Relaxed structures from a DFT study of these cases:
- W in place of one Cu atom in the top plane of the Cu(111) surface
- W in place of one Cu atom 2.1 Å below the Cu(111) surface
- W in place of one Cu atom 4.1 Å below the Cu(111) surface

They can include metastable forms, forms that only their symmetry keeps from distorting, and reference structures, such as a clean host or a free molecule. Many lattices were held, and may come from another functional. Learned potentials proposed many of the starting structures, and made any amorphous part.

A slab (53 Cu and 1 W atoms), relaxed in rev-vdW-DF2 with the first 18 atoms held:
54
Lattice="7.6515 0 0 -3.8258 6.6264 0 0 0 23.9" pbc="T T F"
Cu 0 0 5.5
Cu 2.55 0 5.5
Cu 5.101 0 5.5
Cu -1.275 2.209 5.5
Cu 1.275 2.209 5.5
Cu 3.826 2.209 5.5
Cu -2.55 4.418 5.5
Cu 0 4.418 5.5
Cu 2.55 4.418 5.5
Cu 0 1.472 7.583
Cu 2.551 1.472 7.583
Cu 5.101 1.472 7.583
Cu -1.275 3.681 7.583
Cu 1.275 3.681 7.583
Cu 3.826 3.681 7.583
Cu -2.551 5.89 7.583
Cu 0 5.89 7.583
Cu 2.55 5.89 7.583
Cu 1.275 0.736 9.649
Cu 3.824 0.739 9.667
Cu 6.376 0.739 9.668
Cu -0.003 2.943 9.668
Cu 2.552 2.942 9.667
Cu 5.1 2.944 9.674
Cu -1.279 5.152 9.668
Cu 1.274 5.153 9.663
Cu 3.828 5.152 9.668
Cu 0.006 0.003 11.738
Cu 2.54 0.004 11.738
Cu 5.098 0.004 11.739
Cu 1.274 2.198 11.738
Cu -0.007 4.413 11.739
Cu 2.553 4.413 11.739
Cu 3.827 2.209 11.767
Cu 6.371 2.21 11.767
Cu 5.1 4.413 11.767
Cu 1.272 3.664 13.803
Cu -0.016 5.896 13.803
Cu 2.56 5.896 13.802
Cu 0 1.471 13.851
Cu 2.547 1.47 13.851
Cu 5.098 1.474 13.864
Cu -1.28 3.678 13.865
Cu 3.826 3.678 13.864
Cu -2.552 5.891 13.851
Cu 1.273 0.735 15.944
W 1.273 5.152 15.86
Cu 3.816 0.742 15.961
Cu 6.38 0.742 15.96
Cu -0.005 2.934 15.962
Cu 2.55 2.934 15.961
Cu 5.098 2.943 15.952
Cu -1.287 5.155 15.962
Cu 3.833 5.154 15.959

A slab (53 Cu and 1 W atoms), relaxed in rev-vdW-DF2 with the first 18 atoms held:
54
Lattice="7.6515 0 0 -3.8258 6.6264 0 0 0 23.9" pbc="T T F"
Cu 0 0 5.5
Cu 2.55 0 5.5
Cu 5.101 0 5.5
Cu -1.275 2.209 5.5
Cu 1.275 2.209 5.5
Cu 3.826 2.209 5.5
Cu -2.55 4.418 5.5
Cu 0 4.418 5.5
Cu 2.55 4.418 5.5
Cu 0 1.472 7.583
Cu 2.551 1.472 7.583
Cu 5.101 1.472 7.583
Cu -1.275 3.681 7.583
Cu 1.275 3.681 7.583
Cu 3.826 3.681 7.583
Cu -2.551 5.89 7.583
Cu 0 5.89 7.583
Cu 2.55 5.89 7.583
Cu 1.273 0.737 9.662
Cu 3.825 0.736 9.669
Cu 6.378 0.737 9.662
Cu -0.001 2.942 9.662
Cu 2.552 2.946 9.674
Cu 5.098 2.946 9.674
Cu -1.276 5.153 9.669
Cu 1.274 5.153 9.669
Cu 3.825 5.151 9.675
Cu 2.544 0.002 11.749
Cu 5.105 0.002 11.749
Cu 1.275 2.208 11.75
Cu 6.375 2.208 11.75
Cu -0.001 4.409 11.75
Cu 3.825 6.625 11.75
Cu 3.825 2.211 11.765
Cu 2.551 4.415 11.765
Cu 5.098 4.415 11.765
Cu -0.001 1.472 13.837
Cu 2.541 1.493 13.856
Cu 5.108 1.493 13.855
Cu -1.291 3.661 13.856
Cu 1.288 3.66 13.856
Cu 3.824 3.679 13.854
Cu -2.575 5.886 13.855
W -0.001 5.888 13.927
Cu 2.572 5.886 13.855
Cu 1.262 0.742 15.913
Cu 6.385 0.742 15.913
Cu -0.002 2.93 15.914
Cu 2.56 2.95 15.942
Cu 5.087 2.95 15.942
Cu 3.824 5.14 15.94
Cu 3.824 0.758 16.003
Cu -1.298 5.141 16.002
Cu 1.293 5.141 16.003

A slab (53 Cu and 1 W atoms), relaxed in rev-vdW-DF2 with the first 18 atoms held:
54
Lattice="7.6515 0 0 -3.8258 6.6264 0 0 0 23.9" pbc="T T F"
Cu 0 0 5.5
Cu 2.55 0 5.5
Cu 5.101 0 5.5
Cu -1.275 2.209 5.5
Cu 1.275 2.209 5.5
Cu 3.826 2.209 5.5
Cu -2.55 4.418 5.5
Cu 0 4.418 5.5
Cu 2.55 4.418 5.5
Cu 0 1.472 7.583
Cu 2.551 1.472 7.583
Cu 5.101 1.472 7.583
Cu -1.275 3.681 7.583
Cu 1.275 3.681 7.583
Cu 3.826 3.681 7.583
Cu -2.551 5.89 7.583
Cu 0 5.89 7.583
Cu 2.55 5.89 7.583
Cu 1.277 0.737 9.67
Cu 3.825 0.737 9.678
Cu 6.373 0.737 9.67
Cu -0.001 2.935 9.664
Cu 2.551 2.944 9.678
Cu 5.099 2.944 9.678
Cu -1.284 5.158 9.664
Cu 1.283 5.158 9.664
Cu 3.825 5.15 9.67
Cu 2.541 0.018 11.779
Cu 5.108 0.018 11.779
Cu 1.287 2.19 11.779
Cu 3.824 2.207 11.769
Cu 6.362 2.191 11.779
W -0.001 4.416 11.814
Cu 2.571 4.414 11.779
Cu 5.079 4.414 11.779
Cu 3.825 6.625 11.762
Cu -0.001 1.473 13.867
Cu 2.554 1.474 13.882
Cu 5.094 1.474 13.882
Cu -1.291 3.671 13.925
Cu 1.288 3.671 13.925
Cu 3.824 3.674 13.882
Cu -2.551 5.888 13.867
Cu -0.002 5.906 13.925
Cu 2.548 5.888 13.867
Cu 1.272 0.734 15.93
Cu 6.376 0.734 15.93
Cu 3.824 5.154 15.93
Cu 3.824 0.735 15.962
Cu -0.002 2.937 15.975
Cu 2.548 2.944 15.962
Cu 5.1 2.944 15.962
Cu -1.283 5.156 15.974
Cu 1.279 5.156 15.975
